Relaxed structures from a DFT study of gaseous Ni(MeCp); name: (methylcyclopentadienyl)nickel

They can include metastable forms and fragments. An ion may have rearranged or come apart. Learned potentials proposed many of the starting structures.

The neutral form of Ni(MeCp) (6 C, 7 H and 1 Ni atoms, doublet), relaxed in ωB97X-D3(BJ):
14
pbc="F F F"
Ni -0.226 -0.007 1.807
C -1.116 -0.453 -0.109
C -0.011 0.448 -0.272
C -0.064 1.799 -0.935
C 1.175 -0.222 0.178
C 0.795 -1.506 0.668
C -0.622 -1.649 0.489
H -2.144 -0.257 -0.414
H 0.722 2.467 -0.55
H -1.036 2.289 -0.77
H 0.081 1.711 -2.025
H 2.188 0.18 0.13
H 1.466 -2.266 1.069
H -1.208 -2.536 0.733

The cation of Ni(MeCp) (6 C, 7 H and 1 Ni atoms, charge +1, triplet), relaxed in ωB97X-D3(BJ):
14
pbc="F F F"
Ni 1.668 -0.661 -0.22
C 0.27 0.837 -0.822
C -0.454 -0.233 -0.189
C -1.552 -1.047 -0.797
C 0.058 -0.351 1.15
C 1.052 0.651 1.347
C 1.184 1.389 0.123
H 0.124 1.177 -1.849
H -1.439 -1.132 -1.887
H -2.515 -0.548 -0.602
H -1.605 -2.052 -0.356
H -0.278 -1.076 1.893
H 1.619 0.825 2.264
H 1.868 2.221 -0.054

The anion of Ni(MeCp) (6 C, 7 H and 1 Ni atoms, charge -1, triplet), relaxed in ωB97X-D3(BJ):
14
pbc="F F F"
Ni -0.233 0.053 1.919
C -1.108 -0.46 -0.133
C -0.006 0.432 -0.299
C -0.059 1.798 -0.933
C 1.172 -0.242 0.145
C 0.792 -1.528 0.622
C -0.618 -1.661 0.454
H -2.147 -0.243 -0.392
H 0.731 2.451 -0.528
H -1.025 2.289 -0.736
H 0.076 1.75 -2.03
H 2.182 0.173 0.134
H 1.46 -2.279 1.049
H -1.216 -2.532 0.729
